Relaxed structures: Fm-3m MgSe(100) on Fd-3m Si(100)

1 cell of MgSe(100) on 1 of Si(100), with [01-1] along [011]; the film is strained by −0.4% and −0.4% in the plane and +0.4% along its normal. The learned potential PET-MAD placed the film on the substrate, for up to three pairs of terminations. DFT then relaxed up to 6 Å on each side of the interface, with the rest of the substrate held and the rest of the film rigid, and the same atoms of each slab alone.

The interface (2 H, 7 Mg, 7 Se and 17 Si atoms), relaxed in r2SCAN+rVV10:
33
Lattice="3.8403 0 0 0 3.8403 0 0 0 56" pbc="T T F"
H 1.923 1.659 7.18
H 1.915 3.691 8.33
Si 1.92 2.223 8.553
Si 3.839 1.895 9.845
Si 0 3.818 11.201
Si 1.92 0.002 12.557
Si 1.92 1.92 13.912
Si 0 1.92 15.269
Si 0 0 16.627
Si 1.92 0 17.985
Si 1.92 1.92 19.343
Si 0 1.92 20.7
Si 0 0 22.058
Si 1.92 0 23.416
Si 1.92 1.92 24.774
Si 0.001 1.928 26.132
Si 3.833 0.008 27.495
Si 1.9 0.013 28.887
Si 2.552 1.93 30.108
Se 1.527 0.847 32.505
Mg 3.511 2.778 32.506
Mg 1.6 0.947 35.243
Se 3.516 2.862 35.254
Se 1.6 0.943 37.996
Mg 3.52 2.863 37.996
Mg 1.6 0.943 40.733
Se 3.52 2.863 40.733
Se 1.6 0.943 43.471
Mg 3.52 2.863 43.471
Se 3.518 2.86 46.163
Mg 1.6 0.944 46.272
Mg 3.525 2.859 48.798
Se 1.606 0.936 49.014

The strained slab of Fm-3m MgSe(100) alone (7 Mg and 7 Se atoms), relaxed in r2SCAN+rVV10:
14
Lattice="3.8403 0 0 0 3.8403 0 0 0 30.24" pbc="T T F"
Se 1.676 1.316 6.812
Mg 3.596 3.236 7.052
Mg 1.676 1.316 9.579
Se 3.596 3.237 9.674
Se 1.677 1.317 12.383
Mg 3.597 3.238 12.383
Mg 1.677 1.317 15.12
Se 3.597 3.238 15.12
Se 1.677 1.317 17.857
Mg 3.597 3.238 17.857
Se 3.595 3.235 20.55
Mg 1.677 1.318 20.659
Mg 3.603 3.234 23.185
Se 1.684 1.31 23.4
